Relaxed structures from a DFT study of WO2(CH3)Cl adsorbed on W(110)

They can include metastable forms and reference structures, such as a clean host or a free molecule. Learned potentials proposed many of the starting structures, and made any amorphous part.

A slab (CClH3O2W65), relaxed in rev-vdW-DF2 with the first 32 atoms held:
72
Lattice="10.9878 0 0 -3.6626 10.3594 0 0 0 25" pbc="T T F"
W 0 0 6
W 2.747 0 6
W 5.494 0 6
W 8.241 0 6
W -0.916 2.59 6
W 1.831 2.59 6
W 4.578 2.59 6
W 7.325 2.59 6
W -1.831 5.18 6
W 0.916 5.18 6
W 3.663 5.18 6
W 6.41 5.18 6
W -2.747 7.769 6
W 0 7.769 6
W 2.747 7.769 6
W 5.494 7.769 6
W 0.916 1.295 8.243
W 3.663 1.295 8.243
W 6.41 1.295 8.243
W 9.156 1.295 8.243
W 0 3.885 8.243
W 2.747 3.885 8.243
W 5.494 3.885 8.243
W 8.241 3.885 8.243
W -0.916 6.475 8.243
W 1.831 6.475 8.243
W 4.578 6.475 8.243
W 7.325 6.475 8.243
W -1.831 9.064 8.243
W 0.916 9.064 8.243
W 3.663 9.064 8.243
W 6.41 9.064 8.243
W 2.765 0.03 10.446
W -0.917 2.592 10.485
W 1.824 2.599 10.486
W 4.579 2.591 10.49
W 7.329 2.579 10.486
W 0.892 5.194 10.5
W 3.652 5.18 10.483
W 6.396 5.161 10.457
W 9.136 5.194 10.505
W -0.002 7.781 10.489
W 2.751 7.771 10.482
W 5.519 7.756 10.498
W 8.243 7.756 10.506
W 4.596 10.345 10.495
W -3.649 10.356 10.483
W 1.842 10.355 10.487
W 0.919 1.316 12.641
W 3.656 1.286 12.632
W 9.163 1.294 12.643
W 5.476 3.857 12.625
W 8.234 3.855 12.63
W 1.833 6.48 12.645
W 4.552 6.454 12.63
W 0.937 9.075 12.645
W 3.664 9.059 12.643
W 6.415 1.284 12.653
W 0 3.881 12.656
W 2.735 3.887 12.656
W -1.804 9.106 12.652
W 7.248 6.408 12.782
W 6.438 9.093 12.776
W -0.855 6.49 12.867
O 7.282 6.473 14.711
O -1.004 6.67 14.847
W -2.41 7.884 14.852
Cl 6.365 9.194 15.247
C -1.686 9.152 16.414
H -0.583 9.161 16.39
H -2.049 10.188 16.389
H -2.008 8.695 17.37

A slab (CClH3O2W65), relaxed in rev-vdW-DF2 with the first 32 atoms held:
72
Lattice="10.9878 0 0 -3.6626 10.3594 0 0 0 25" pbc="T T F"
W 0 0 6
W 2.747 0 6
W 5.494 0 6
W 8.241 0 6
W -0.916 2.59 6
W 1.831 2.59 6
W 4.578 2.59 6
W 7.325 2.59 6
W -1.831 5.18 6
W 0.916 5.18 6
W 3.663 5.18 6
W 6.41 5.18 6
W -2.747 7.769 6
W 0 7.769 6
W 2.747 7.769 6
W 5.494 7.769 6
W 0.916 1.295 8.243
W 3.663 1.295 8.243
W 6.41 1.295 8.243
W 9.156 1.295 8.243
W 0 3.885 8.243
W 2.747 3.885 8.243
W 5.494 3.885 8.243
W 8.241 3.885 8.243
W -0.916 6.475 8.243
W 1.831 6.475 8.243
W 4.578 6.475 8.243
W 7.325 6.475 8.243
W -1.831 9.064 8.243
W 0.916 9.064 8.243
W 3.663 9.064 8.243
W 6.41 9.064 8.243
W 7.308 10.337 10.448
W 2.737 0.005 10.504
W 5.479 0.005 10.501
W 8.233 0.002 10.492
W -0.912 2.59 10.488
W 1.832 2.6 10.499
W 4.581 2.571 10.492
W 7.326 2.588 10.479
W -1.822 5.175 10.493
W 0.927 5.181 10.515
W 3.665 5.198 10.467
W 6.412 5.172 10.489
W -2.745 7.765 10.486
W 0.005 7.77 10.5
W 2.736 7.779 10.488
W 5.489 7.766 10.494
W 9.134 1.288 12.64
W 2.837 3.863 12.627
W 5.538 3.903 12.633
W 8.23 3.885 12.649
W -0.983 6.529 12.644
W 4.588 6.494 12.625
W 6.413 9.077 12.632
W 0.877 1.278 12.665
W 6.414 1.294 12.655
W 1.813 6.442 12.732
W 7.322 6.487 12.663
W -1.831 9.074 12.659
W 0.906 9.06 12.666
W 3.641 9.05 12.658
W 3.697 1.297 12.796
W -0.088 3.905 12.805
O 1.581 4.782 13.991
O 3.414 2.638 14.41
W 1.499 2.652 14.703
Cl -0.631 3.612 15.374
H 2.151 0.32 16.019
C 1.375 1.093 16.131
H 0.396 0.599 16.213
H 1.565 1.64 17.082

A slab (CClH3O2W65), relaxed in rev-vdW-DF2 with the first 32 atoms held:
72
Lattice="10.9878 0 0 -3.6626 10.3594 0 0 0 25" pbc="T T F"
W 0 0 6
W 2.747 0 6
W 5.494 0 6
W 8.241 0 6
W -0.916 2.59 6
W 1.831 2.59 6
W 4.578 2.59 6
W 7.325 2.59 6
W -1.831 5.18 6
W 0.916 5.18 6
W 3.663 5.18 6
W 6.41 5.18 6
W -2.747 7.769 6
W 0 7.769 6
W 2.747 7.769 6
W 5.494 7.769 6
W 0.916 1.295 8.243
W 3.663 1.295 8.243
W 6.41 1.295 8.243
W 9.156 1.295 8.243
W 0 3.885 8.243
W 2.747 3.885 8.243
W 5.494 3.885 8.243
W 8.241 3.885 8.243
W -0.916 6.475 8.243
W 1.831 6.475 8.243
W 4.578 6.475 8.243
W 7.325 6.475 8.243
W -1.831 9.064 8.243
W 0.916 9.064 8.243
W 3.663 9.064 8.243
W 6.41 9.064 8.243
W 6.396 5.135 10.435
W 2.756 0.014 10.472
W 1.829 2.595 10.49
W 4.575 2.582 10.492
W 7.337 2.57 10.478
W 10.064 2.593 10.499
W 0.904 5.19 10.496
W 3.656 5.182 10.485
W 9.148 5.183 10.514
W -2.739 7.785 10.508
W -0.001 7.764 10.505
W 2.752 7.77 10.483
W 5.497 7.768 10.483
W 4.599 10.349 10.501
W -3.655 10.356 10.499
W 1.838 10.356 10.489
W 0.941 1.294 12.648
W 3.677 1.292 12.641
W 0.07 3.874 12.646
W 5.494 3.869 12.616
W 7.204 6.433 12.594
W 4.546 6.464 12.648
W 0.965 9.072 12.635
W 3.668 9.058 12.645
W 6.436 1.306 12.651
W 9.167 1.342 12.655
W 2.757 3.886 12.665
W 8.269 3.902 12.729
W 1.814 6.481 12.658
W -1.818 9.126 12.679
W -0.863 6.487 12.825
W 6.426 9.073 12.82
O 8.54 5.537 14.016
O -1.314 7.841 14.4
W 7.795 7.536 14.714
Cl 6.344 9.309 15.352
H 7.071 5.349 16.192
C 6.868 6.427 16.295
H 5.783 6.581 16.394
H 7.341 6.791 17.23

A slab (CClH3O2W65), relaxed in rev-vdW-DF2 with the first 32 atoms held:
72
Lattice="10.9878 0 0 -3.6626 10.3594 0 0 0 25" pbc="T T F"
W 0 0 6
W 2.747 0 6
W 5.494 0 6
W 8.241 0 6
W -0.916 2.59 6
W 1.831 2.59 6
W 4.578 2.59 6
W 7.325 2.59 6
W -1.831 5.18 6
W 0.916 5.18 6
W 3.663 5.18 6
W 6.41 5.18 6
W -2.747 7.769 6
W 0 7.769 6
W 2.747 7.769 6
W 5.494 7.769 6
W 0.916 1.295 8.243
W 3.663 1.295 8.243
W 6.41 1.295 8.243
W 9.156 1.295 8.243
W 0 3.885 8.243
W 2.747 3.885 8.243
W 5.494 3.885 8.243
W 8.241 3.885 8.243
W -0.916 6.475 8.243
W 1.831 6.475 8.243
W 4.578 6.475 8.243
W 7.325 6.475 8.243
W -1.831 9.064 8.243
W 0.916 9.064 8.243
W 3.663 9.064 8.243
W 6.41 9.064 8.243
W 5.492 0.008 10.505
W 8.229 0.006 10.504
W 1.844 2.586 10.483
W 4.57 2.604 10.502
W 7.316 2.609 10.477
W 10.044 2.572 10.461
W 0.929 5.173 10.488
W 3.657 5.188 10.499
W 6.412 5.175 10.492
W 9.156 5.177 10.509
W -2.744 7.769 10.488
W -0.006 7.768 10.476
W 2.749 7.799 10.47
W 5.488 7.772 10.485
W -3.661 10.355 10.481
W -0.913 10.355 10.488
W 0.914 1.275 12.647
W 3.609 1.331 12.649
W 9.157 1.299 12.624
W 0.024 3.786 12.592
W 7.255 6.534 12.642
W 6.409 1.358 12.685
W 5.525 3.902 12.654
W 8.262 3.934 12.748
W -0.962 6.509 12.727
W 1.79 6.472 12.685
W 4.555 6.479 12.651
W -1.832 9.046 12.662
W 3.699 9.023 12.664
W 0.85 9.071 12.68
W 6.397 9.083 12.663
W 2.801 3.873 12.89
O -1.189 4.825 14.009
Cl 2.394 9.952 14.566
W 0.898 5.065 14.671
O 2.446 4.103 14.886
H -0.777 6.841 16.079
C 0.117 6.234 16.289
H 0.9 6.898 16.693
H -0.156 5.504 17.079

A slab (CClH3O2W65), relaxed in rev-vdW-DF2 with the first 32 atoms held:
72
Lattice="10.9878 0 0 -3.6626 10.3594 0 0 0 25" pbc="T T F"
W 0 0 6
W 2.747 0 6
W 5.494 0 6
W 8.241 0 6
W -0.916 2.59 6
W 1.831 2.59 6
W 4.578 2.59 6
W 7.325 2.59 6
W -1.831 5.18 6
W 0.916 5.18 6
W 3.663 5.18 6
W 6.41 5.18 6
W -2.747 7.769 6
W 0 7.769 6
W 2.747 7.769 6
W 5.494 7.769 6
W 0.916 1.295 8.243
W 3.663 1.295 8.243
W 6.41 1.295 8.243
W 9.156 1.295 8.243
W 0 3.885 8.243
W 2.747 3.885 8.243
W 5.494 3.885 8.243
W 8.241 3.885 8.243
W -0.916 6.475 8.243
W 1.831 6.475 8.243
W 4.578 6.475 8.243
W 7.325 6.475 8.243
W -1.831 9.064 8.243
W 0.916 9.064 8.243
W 3.663 9.064 8.243
W 6.41 9.064 8.243
W 0.001 0.002 10.482
W 2.745 -0.001 10.493
W 5.497 0.005 10.493
W 8.24 -0.001 10.485
W 1.824 2.591 10.47
W 4.557 2.585 10.469
W 7.316 2.587 10.491
W 10.063 2.597 10.487
W 0.919 5.172 10.488
W 3.663 5.178 10.499
W 6.426 5.179 10.517
W 9.132 5.19 10.503
W -2.746 7.779 10.473
W -0.002 7.771 10.486
W 2.748 7.775 10.49
W 5.507 7.764 10.49
W 0.916 1.315 12.646
W 3.663 1.309 12.631
W 9.161 1.261 12.629
W 0.05 3.895 12.63
W -0.935 6.5 12.627
W 1.745 6.536 12.643
W -1.847 9.079 12.641
W 6.395 9.065 12.64
W 6.41 1.284 12.663
W 5.541 3.838 12.693
W 2.752 3.894 12.721
W 4.493 6.491 12.683
W 0.91 9.078 12.666
W 3.656 9.05 12.659
W 8.284 3.846 12.79
W 7.314 6.497 12.814
O 4.136 4.863 13.913
H 9.378 3.473 14.425
O 7.022 6.369 14.843
W 6.698 4.575 14.899
C 8.619 3.837 15.267
H 9.221 4.603 15.782
H 8.55 2.928 15.885
Cl 5.562 3.361 16.479
